Relaxed crystal structures

ZrO(OH)2 (P21/c), relaxed in r2SCAN:
{"group": "P2_1/c", "cell": {"a": 7.627, "b": 5.404, "c": 5.215, "beta": 92.69}, "sites": [["Zr", "4e", 0.3535, 0.0343, 0.236], ["O", "4e", 0.4672, 0.7618, 0.4956], ["O", "4e", 0.2333, 0.3637, 0.3653], ["O", "4e", 0.1144, 0.8751, 0.2679], ["H", "4e", 0.107, 0.3874, 0.3225], ["H", "4e", 0.0982, 0.7976, 0.434]]}

ZrO(OH)2 (P21/c), relaxed in PBE0:
{"group": "P2_1/c", "cell": {"a": 7.649, "b": 5.394, "c": 5.234, "beta": 93.36}, "sites": [["Zr", "4e", 0.3543, 0.0347, 0.2337], ["O", "4e", 0.4681, 0.7614, 0.4938], ["O", "4e", 0.2324, 0.3573, 0.3686], ["O", "4e", 0.1183, 0.8713, 0.259], ["H", "4e", 0.1065, 0.3802, 0.3271], ["H", "4e", 0.1031, 0.7929, 0.4233]]}

Zr2O3(OH)2 (P21/c), relaxed in r2SCAN:
{"group": "P2_1/c", "cell": {"a": 12.741, "b": 5.327, "c": 5.253, "beta": 95.32}, "sites": [["Zr", "4e", 0.1099, 0.0393, 0.1929], ["Zr", "4e", 0.2873, 0.9644, 0.7429], ["O", "4e", 0.0306, 0.3502, 0.3241], ["O", "4e", 0.1789, 0.7607, 0.4582], ["O", "4e", 0.2188, 0.2402, 0.4804], ["O", "4e", 0.3606, 0.6382, 0.617], ["O", "4e", 0.4311, 0.1281, 0.7313], ["H", "4e", 0.4368, 0.6159, 0.6668], ["H", "4e", 0.4406, 0.2059, 0.5671]]}

Zr4O6(OH)4·H2O (C2/c), relaxed in r2SCAN:
{"group": "C2/c", "cell": {"a": 28.548, "b": 5.334, "c": 5.242, "beta": 88.35}, "sites": [["Zr", "8f", 0.2989, 0.2881, 0.1606], ["Zr", "8f", 0.378, 0.2173, 0.6595], ["O", "8f", 0.2636, 0.6011, 0.3138], ["O", "8f", 0.33, 0.01, 0.4059], ["O", "8f", 0.347, 0.4906, 0.4154], ["O", "8f", 0.4105, 0.8913, 0.5164], ["O", "8f", 0.4415, 0.3806, 0.5891], ["O", "4e", 0.5, 0.8668, 0.75], ["H", "8f", 0.4434, 0.8735, 0.5584], ["H", "8f", 0.4527, 0.451, 0.7467], ["H", "8f", 0.484, 0.762, 0.8793]]}

Zr4O6(OH)4·H2O (C2/c), relaxed in r2SCAN:
{"group": "C2/c", "cell": {"a": 29.954, "b": 5.319, "c": 5.276, "beta": 103.16}, "sites": [["Zr", "8f", 0.2978, 0.2891, 0.2297], ["Zr", "8f", 0.3751, 0.2157, 0.8385], ["O", "8f", 0.263, 0.597, 0.3372], ["O", "8f", 0.328, 0.0108, 0.5179], ["O", "8f", 0.3452, 0.492, 0.5543], ["O", "8f", 0.408, 0.897, 0.7315], ["O", "8f", 0.4373, 0.3843, 0.8797], ["O", "4e", 0.5, 0.8581, 0.75], ["H", "8f", 0.4416, 0.8931, 0.7794], ["H", "8f", 0.4432, 0.451, 0.7188], ["H", "8f", 0.4856, 0.7504, 0.6029]]}

Zr4O11H6 (C2), relaxed in r2SCAN:
{"group": "C2", "cell": {"a": 44.714, "b": 5.299, "c": 5.272, "beta": 92.69}, "sites": [["Zr", "4c", 0.2753, 0.2107, 0.5156], ["Zr", "4c", 0.2753, 0.7924, 0.0158], ["Zr", "4c", 0.3379, 0.2902, 0.8762], ["Zr", "4c", 0.338, 0.7127, 0.3759], ["Zr", "4c", 0.3886, 0.2191, 0.4059], ["Zr", "4c", 0.3884, 0.7843, 0.9055], ["O", "4c", 0.2558, 0.4926, 0.264], ["O", "4c", 0.2558, 0.5107, 0.7637], ["O", "4c", 0.2981, 0.9057, 0.3718], ["O", "4c", 0.298, 0.098, 0.872], ["O", "4c", 0.3151, 0.5982, 0.0207], ["O", "4c", 0.3152, 0.4051, 0.5208], ["O", "4c", 0.3577, 0.0119, 0.1331], ["O", "4c", 0.3577, 0.9899, 0.635], ["O", "4c", 0.3686, 0.4926, 0.1504], ["O", "4c", 0.369, 0.5092, 0.6517], ["O", "4c", 0.4088, 0.8857, 0.2747], ["O", "4c", 0.4097, 0.1111, 0.7725], ["O", "4c", 0.4288, 0.3784, 0.3786], ["O", "4c", 0.4298, 0.625, 0.8846], ["O", "4c", 0.4722, 0.8379, 0.2157], ["O", "4c", 0.4718, 0.0952, 0.7012], ["O", "2b", 0.5, 0.4927, 0.5], ["H", "4c", 0.4302, 0.8615, 0.3021], ["H", "4c", 0.4315, 0.1184, 0.7871], ["H", "4c", 0.4332, 0.4417, 0.2113], ["H", "4c", 0.4342, 0.5461, 0.7237], ["H", "4c", 0.4607, 0.7744, 0.0655], ["H", "4c", 0.4805, 0.6869, 0.3039], ["H", "4c", 0.4683, 0.0272, 0.5308], ["H", "4c", 0.4891, 0.0028, 0.7731], ["H", "4c", 0.4868, 0.376, 0.5878]]}

Zr4O6(OH)4·H2O (Cc), relaxed in r2SCAN:
{"group": "Cc", "cell": {"a": 30.654, "b": 5.328, "c": 5.252, "beta": 104.45}, "sites": [["Zr", "4a", 0.2978, 0.2868, 0.2297], ["Zr", "4a", 0.7038, 0.2886, 0.256], ["Zr", "4a", 0.3739, 0.2187, 0.8499], ["Zr", "4a", 0.6277, 0.2182, 0.6357], ["O", "4a", 0.2626, 0.5989, 0.327], ["O", "4a", 0.7365, 0.6019, 0.1554], ["O", "4a", 0.3262, 0.0118, 0.523], ["O", "4a", 0.6725, 0.0112, 0.9607], ["O", "4a", 0.3429, 0.4913, 0.5575], ["O", "4a", 0.6562, 0.4919, 0.9238], ["O", "4a", 0.4036, 0.8858, 0.7559], ["O", "4a", 0.5944, 0.8956, 0.733], ["O", "4a", 0.4336, 0.3815, 0.8958], ["O", "4a", 0.5664, 0.3895, 0.5882], ["O", "4a", 0.4953, 0.0852, 0.4784], ["H", "4a", 0.4359, 0.8617, 0.831], ["H", "4a", 0.5628, 0.8744, 0.6502], ["H", "4a", 0.4423, 0.4509, 0.7444], ["H", "4a", 0.5621, 0.4692, 0.7474], ["H", "4a", 0.492, 0.0295, 0.6499], ["H", "4a", 0.5183, 0.2192, 0.5156]]}
